Relaxed structures from a DFT study of Al(CH3)2BrCl adsorbed on Al-terminated Al3Ta(110)

They can include metastable forms and reference structures, such as a clean host or a free molecule. Learned potentials proposed many of the starting structures, and made any amorphous part.

A slab (Al67BrC2ClH6Ta18), relaxed in rev-vdW-DF2 with the first 48 atoms held:
95
Lattice="10.8783 0 0 -2.7196 12.8247 0 0 0 27.5" pbc="T T F"
Al 1.36 2.138 6
Al 4.079 2.138 6
Al 6.799 2.138 6
Al 9.518 2.138 6
Al -1.36 6.412 6
Al 1.36 6.412 6
Al 4.079 6.412 6
Al 6.799 6.412 6
Al -1.36 10.687 6
Al 1.36 10.687 6
Al 4.079 10.687 6
Al 6.799 10.687 6
Al 0 0 7.36
Ta 2.72 0 7.36
Al 5.439 0 7.36
Ta 8.159 0 7.36
Ta 0 4.275 7.36
Al 2.72 4.275 7.36
Ta 5.439 4.275 7.36
Al 8.159 4.275 7.36
Al 0 8.55 7.36
Ta 2.72 8.55 7.36
Al 5.439 8.55 7.36
Ta 8.159 8.55 7.36
Al 1.36 2.138 8.72
Al 4.079 2.138 8.72
Al 6.799 2.138 8.72
Al 9.518 2.138 8.72
Al -1.36 6.412 8.72
Al 1.36 6.412 8.72
Al 4.079 6.412 8.72
Al 6.799 6.412 8.72
Al -1.36 10.687 8.72
Al 1.36 10.687 8.72
Al 4.079 10.687 8.72
Al 6.799 10.687 8.72
Ta 0 0 10.079
Al 2.72 0 10.079
Ta 5.439 0 10.079
Al 8.159 0 10.079
Al 0 4.275 10.079
Ta 2.72 4.275 10.079
Al 5.439 4.275 10.079
Ta 8.159 4.275 10.079
Ta 0 8.55 10.079
Al 2.72 8.55 10.079
Ta 5.439 8.55 10.079
Al 8.159 8.55 10.079
Al 1.355 2.137 11.409
Al 4.079 2.138 11.408
Al 6.805 2.138 11.408
Al 9.519 2.137 11.41
Al -1.356 6.412 11.416
Al 1.363 6.414 11.422
Al 4.076 6.414 11.422
Al 6.794 6.412 11.418
Al -1.354 10.688 11.42
Al 1.364 10.687 11.426
Al 4.075 10.687 11.425
Al 6.794 10.688 11.418
Ta 2.714 0.009 12.778
Ta -0.004 4.276 12.769
Ta 5.444 4.265 12.779
Ta 8.159 8.548 12.789
Ta 5.444 12.823 12.77
Al 5.439 0.013 12.92
Al 2.719 4.27 12.934
Ta 2.72 8.551 12.864
Al -0.001 0.005 13
Al 8.16 4.266 12.997
Al 5.448 8.546 13.026
Al -0.009 8.552 13.024
Al 1.356 2.145 14.049
Al 6.804 2.129 14.049
Al 9.519 2.137 14.044
Al 4.078 2.137 14.053
Al 1.334 6.364 14.111
Al 4.106 6.361 14.114
Al 6.811 6.393 14.056
Al 9.507 6.396 14.054
Al -1.372 10.703 14.062
Al 1.333 10.741 14.119
Al 4.105 10.738 14.116
Al 6.811 10.701 14.06
Al 2.718 8.561 15.796
Cl 2.721 11.421 16.04
Br 2.718 5.677 16.272
H 5.21 7.95 16.444
H 0.206 7.99 16.413
C 1.017 8.602 16.844
C 4.416 8.601 16.847
H 4.844 9.612 16.948
H 0.619 9.619 16.985
H 1.231 8.195 17.848
H 4.189 8.241 17.866

A slab (Al67BrC2ClH6Ta18), relaxed in rev-vdW-DF2 with the first 48 atoms held:
95
Lattice="10.8783 0 0 -2.7196 12.8247 0 0 0 27.5" pbc="T T F"
Al 1.36 2.138 6
Al 4.079 2.138 6
Al 6.799 2.138 6
Al 9.518 2.138 6
Al -1.36 6.412 6
Al 1.36 6.412 6
Al 4.079 6.412 6
Al 6.799 6.412 6
Al -1.36 10.687 6
Al 1.36 10.687 6
Al 4.079 10.687 6
Al 6.799 10.687 6
Al 0 0 7.36
Ta 2.72 0 7.36
Al 5.439 0 7.36
Ta 8.159 0 7.36
Ta 0 4.275 7.36
Al 2.72 4.275 7.36
Ta 5.439 4.275 7.36
Al 8.159 4.275 7.36
Al 0 8.55 7.36
Ta 2.72 8.55 7.36
Al 5.439 8.55 7.36
Ta 8.159 8.55 7.36
Al 1.36 2.138 8.72
Al 4.079 2.138 8.72
Al 6.799 2.138 8.72
Al 9.518 2.138 8.72
Al -1.36 6.412 8.72
Al 1.36 6.412 8.72
Al 4.079 6.412 8.72
Al 6.799 6.412 8.72
Al -1.36 10.687 8.72
Al 1.36 10.687 8.72
Al 4.079 10.687 8.72
Al 6.799 10.687 8.72
Ta 0 0 10.079
Al 2.72 0 10.079
Ta 5.439 0 10.079
Al 8.159 0 10.079
Al 0 4.275 10.079
Ta 2.72 4.275 10.079
Al 5.439 4.275 10.079
Ta 8.159 4.275 10.079
Ta 0 8.55 10.079
Al 2.72 8.55 10.079
Ta 5.439 8.55 10.079
Al 8.159 8.55 10.079
Al 1.357 2.134 11.412
Al 4.078 2.141 11.414
Al 6.799 2.142 11.417
Al 9.517 2.133 11.417
Al -1.361 6.412 11.4
Al 1.36 6.409 11.412
Al 4.082 6.41 11.399
Al 6.799 6.415 11.438
Al -1.361 10.687 11.4
Al 1.36 10.69 11.409
Al 4.082 10.69 11.4
Al 6.799 10.685 11.439
Ta 2.717 0.001 12.788
Ta -0.003 4.271 12.79
Ta 5.433 4.294 12.791
Ta 8.173 8.55 12.76
Ta 2.724 8.55 12.784
Ta 5.433 12.809 12.794
Al 5.433 0.01 12.996
Al 2.713 4.271 12.994
Al 8.15 4.3 13.034
Al 0.009 8.549 12.982
Al 5.456 8.552 13.005
Al 8.149 12.793 13.031
Al -1.353 6.435 14.023
Al 4.068 6.405 14.025
Al -1.349 10.662 14.02
Al 4.066 10.697 14.022
Al 1.355 2.133 14.051
Al 4.085 2.15 14.053
Al 6.8 2.138 14.057
Al 9.509 2.129 14.055
Al 1.355 6.415 14.053
Al 1.356 10.684 14.05
Al 6.812 6.453 14.18
Al 6.812 10.646 14.189
H -1.158 8.544 16.228
Cl 6.59 10.479 16.598
Br 6.54 6.671 16.754
C -1.365 8.692 17.3
H -0.889 9.639 17.605
Al 7.599 8.713 17.716
H -0.863 7.879 17.852
H 5.734 8.829 19.493
C 6.834 8.816 19.511
H 7.169 9.73 20.027
H 7.146 7.957 20.127

A slab (Al67BrC2ClH6Ta18), relaxed in rev-vdW-DF2 with the first 48 atoms held:
95
Lattice="10.8783 0 0 -2.7196 12.8247 0 0 0 27.5" pbc="T T F"
Al 1.36 2.138 6
Al 4.079 2.138 6
Al 6.799 2.138 6
Al 9.518 2.138 6
Al -1.36 6.412 6
Al 1.36 6.412 6
Al 4.079 6.412 6
Al 6.799 6.412 6
Al -1.36 10.687 6
Al 1.36 10.687 6
Al 4.079 10.687 6
Al 6.799 10.687 6
Al 0 0 7.36
Ta 2.72 0 7.36
Al 5.439 0 7.36
Ta 8.159 0 7.36
Ta 0 4.275 7.36
Al 2.72 4.275 7.36
Ta 5.439 4.275 7.36
Al 8.159 4.275 7.36
Al 0 8.55 7.36
Ta 2.72 8.55 7.36
Al 5.439 8.55 7.36
Ta 8.159 8.55 7.36
Al 1.36 2.138 8.72
Al 4.079 2.138 8.72
Al 6.799 2.138 8.72
Al 9.518 2.138 8.72
Al -1.36 6.412 8.72
Al 1.36 6.412 8.72
Al 4.079 6.412 8.72
Al 6.799 6.412 8.72
Al -1.36 10.687 8.72
Al 1.36 10.687 8.72
Al 4.079 10.687 8.72
Al 6.799 10.687 8.72
Ta 0 0 10.079
Al 2.72 0 10.079
Ta 5.439 0 10.079
Al 8.159 0 10.079
Al 0 4.275 10.079
Ta 2.72 4.275 10.079
Al 5.439 4.275 10.079
Ta 8.159 4.275 10.079
Ta 0 8.55 10.079
Al 2.72 8.55 10.079
Ta 5.439 8.55 10.079
Al 8.159 8.55 10.079
Al 1.357 2.132 11.411
Al 4.08 2.141 11.415
Al 6.799 2.141 11.413
Al 9.521 2.132 11.412
Al -1.359 6.414 11.414
Al 1.358 6.41 11.414
Al 4.081 6.41 11.413
Al 6.798 6.415 11.416
Al -1.362 10.683 11.433
Al 1.359 10.69 11.392
Al 4.08 10.69 11.393
Al 6.801 10.684 11.433
Ta 0 4.269 12.794
Ta 5.438 4.278 12.791
Ta 2.719 8.552 12.782
Ta 8.159 8.559 12.772
Ta 0.003 12.812 12.781
Ta 5.436 12.812 12.784
Al 5.439 0.018 12.982
Al 2.72 4.275 13.003
Al 8.158 4.277 13.007
Al -0.005 8.565 12.999
Al 5.444 8.569 13.001
Al 8.158 12.769 13.054
Al 1.361 2.125 14.044
Al 9.516 2.124 14.046
Al 1.373 10.704 14.011
Al 4.063 10.704 14.01
Al 4.077 2.128 14.054
Al 6.803 2.127 14.054
Al 1.356 6.415 14.053
Al 4.082 6.418 14.052
Al 6.805 6.429 14.054
Al 9.513 6.426 14.053
Al -1.347 10.652 14.172
Al 6.789 10.653 14.181
H 0.011 0.537 16.199
Cl 6.401 10.345 16.57
Br -0.894 10.319 16.732
C 10.773 0.447 17.293
H 9.836 0.958 17.572
H 0.729 0.994 17.76
Al 8.035 11.384 17.815
H 7.916 9.575 19.642
C 7.915 10.675 19.63
H 6.991 11.011 20.126
H -2.117 11.015 20.247

A slab (Al67BrC2ClH6Ta18), relaxed in rev-vdW-DF2 with the first 48 atoms held:
95
Lattice="10.8783 0 0 -2.7196 12.8247 0 0 0 27.5" pbc="T T F"
Al 1.36 2.138 6
Al 4.079 2.138 6
Al 6.799 2.138 6
Al 9.518 2.138 6
Al -1.36 6.412 6
Al 1.36 6.412 6
Al 4.079 6.412 6
Al 6.799 6.412 6
Al -1.36 10.687 6
Al 1.36 10.687 6
Al 4.079 10.687 6
Al 6.799 10.687 6
Al 0 0 7.36
Ta 2.72 0 7.36
Al 5.439 0 7.36
Ta 8.159 0 7.36
Ta 0 4.275 7.36
Al 2.72 4.275 7.36
Ta 5.439 4.275 7.36
Al 8.159 4.275 7.36
Al 0 8.55 7.36
Ta 2.72 8.55 7.36
Al 5.439 8.55 7.36
Ta 8.159 8.55 7.36
Al 1.36 2.138 8.72
Al 4.079 2.138 8.72
Al 6.799 2.138 8.72
Al 9.518 2.138 8.72
Al -1.36 6.412 8.72
Al 1.36 6.412 8.72
Al 4.079 6.412 8.72
Al 6.799 6.412 8.72
Al -1.36 10.687 8.72
Al 1.36 10.687 8.72
Al 4.079 10.687 8.72
Al 6.799 10.687 8.72
Ta 0 0 10.079
Al 2.72 0 10.079
Ta 5.439 0 10.079
Al 8.159 0 10.079
Al 0 4.275 10.079
Ta 2.72 4.275 10.079
Al 5.439 4.275 10.079
Ta 8.159 4.275 10.079
Ta 0 8.55 10.079
Al 2.72 8.55 10.079
Ta 5.439 8.55 10.079
Al 8.159 8.55 10.079
Al 1.359 2.138 11.4
Al 4.079 2.134 11.41
Al 6.801 2.135 11.4
Al 9.518 2.14 11.44
Al -1.36 6.41 11.44
Al 1.359 6.411 11.401
Al 4.08 6.416 11.408
Al 6.801 6.416 11.4
Al -1.362 10.684 11.418
Al 1.356 10.683 11.413
Al 4.078 10.69 11.414
Al 6.799 10.692 11.416
Ta 8.152 0.014 12.79
Ta 0.015 4.275 12.759
Ta 5.441 4.275 12.777
Ta 2.716 8.549 12.788
Ta 8.152 8.539 12.793
Ta -0.004 12.822 12.791
Al 10.868 0.032 13.037
Al 2.73 4.273 12.98
Al 8.174 4.276 13.018
Al -0.012 8.513 13.036
Al 5.433 8.56 12.995
Al 2.713 12.819 12.993
Al 4.079 2.139 14.049
Al 6.791 2.127 14.023
Al 1.365 2.167 14.025
Al 1.369 6.381 14.022
Al 4.079 6.41 14.047
Al 6.789 6.424 14.02
Al -1.368 10.681 14.055
Al 1.354 10.682 14.051
Al 4.082 10.697 14.053
Al 6.8 10.688 14.055
Al 9.52 2.178 14.188
Al 9.519 6.37 14.196
H 6.501 4.331 16.318
Cl -1.257 6.226 16.62
Br 9.599 2.342 16.783
C 6.746 4.447 17.385
H 6.284 5.389 17.727
Al 8.666 4.443 17.758
H 6.25 3.623 17.924
H -0.289 4.511 19.472
C 9.49 4.526 19.527
H 9.196 5.448 20.053
H 9.176 3.675 20.151

A slab (Al67BrC2ClH6Ta18), relaxed in rev-vdW-DF2 with the first 48 atoms held:
95
Lattice="10.8783 0 0 -2.7196 12.8247 0 0 0 27.5" pbc="T T F"
Al 1.36 2.138 6
Al 4.079 2.138 6
Al 6.799 2.138 6
Al 9.518 2.138 6
Al -1.36 6.412 6
Al 1.36 6.412 6
Al 4.079 6.412 6
Al 6.799 6.412 6
Al -1.36 10.687 6
Al 1.36 10.687 6
Al 4.079 10.687 6
Al 6.799 10.687 6
Al 0 0 7.36
Ta 2.72 0 7.36
Al 5.439 0 7.36
Ta 8.159 0 7.36
Ta 0 4.275 7.36
Al 2.72 4.275 7.36
Ta 5.439 4.275 7.36
Al 8.159 4.275 7.36
Al 0 8.55 7.36
Ta 2.72 8.55 7.36
Al 5.439 8.55 7.36
Ta 8.159 8.55 7.36
Al 1.36 2.138 8.72
Al 4.079 2.138 8.72
Al 6.799 2.138 8.72
Al 9.518 2.138 8.72
Al -1.36 6.412 8.72
Al 1.36 6.412 8.72
Al 4.079 6.412 8.72
Al 6.799 6.412 8.72
Al -1.36 10.687 8.72
Al 1.36 10.687 8.72
Al 4.079 10.687 8.72
Al 6.799 10.687 8.72
Ta 0 0 10.079
Al 2.72 0 10.079
Ta 5.439 0 10.079
Al 8.159 0 10.079
Al 0 4.275 10.079
Ta 2.72 4.275 10.079
Al 5.439 4.275 10.079
Ta 8.159 4.275 10.079
Ta 0 8.55 10.079
Al 2.72 8.55 10.079
Ta 5.439 8.55 10.079
Al 8.159 8.55 10.079
Al 1.358 2.139 11.414
Al 4.081 2.14 11.415
Al 6.798 2.135 11.412
Al 9.519 2.135 11.413
Al -1.36 6.409 11.412
Al 1.359 6.409 11.413
Al 4.082 6.417 11.415
Al 6.797 6.417 11.415
Al -1.361 10.685 11.393
Al 1.361 10.685 11.391
Al 4.081 10.691 11.434
Al 6.797 10.691 11.43
Ta 0.001 4.272 12.79
Ta 5.439 4.279 12.794
Ta 2.715 8.563 12.779
Ta 8.164 8.562 12.777
Ta 0.001 12.823 12.782
Ta 5.438 12.811 12.78
Al 2.72 4.277 13.005
Al 8.159 4.276 13.01
Al -0.001 8.533 12.982
Al 5.439 8.603 13.042
Al 2.724 12.805 13.009
Al 8.154 12.805 13.006
Al 6.804 2.126 14.046
Al 9.515 2.124 14.046
Al -1.344 10.673 14.012
Al 1.342 10.672 14.01
Al 1.357 2.133 14.053
Al 4.082 2.134 14.053
Al 1.363 6.422 14.052
Al 4.079 6.429 14.051
Al 6.801 6.429 14.052
Al 9.514 6.423 14.052
Al 4.068 10.707 14.177
Al 6.811 10.707 14.17
H 8.1 0.947 16.547
Cl 3.672 10.641 16.571
Br 7.251 10.646 16.729
C 7.992 0.712 17.618
Al 5.292 11.602 17.907
H 7.047 1.161 17.966
H 8.815 1.211 18.155
H 5.209 9.598 19.524
C 5.185 10.693 19.632
H 4.254 10.955 20.16
H 6.023 10.98 20.287
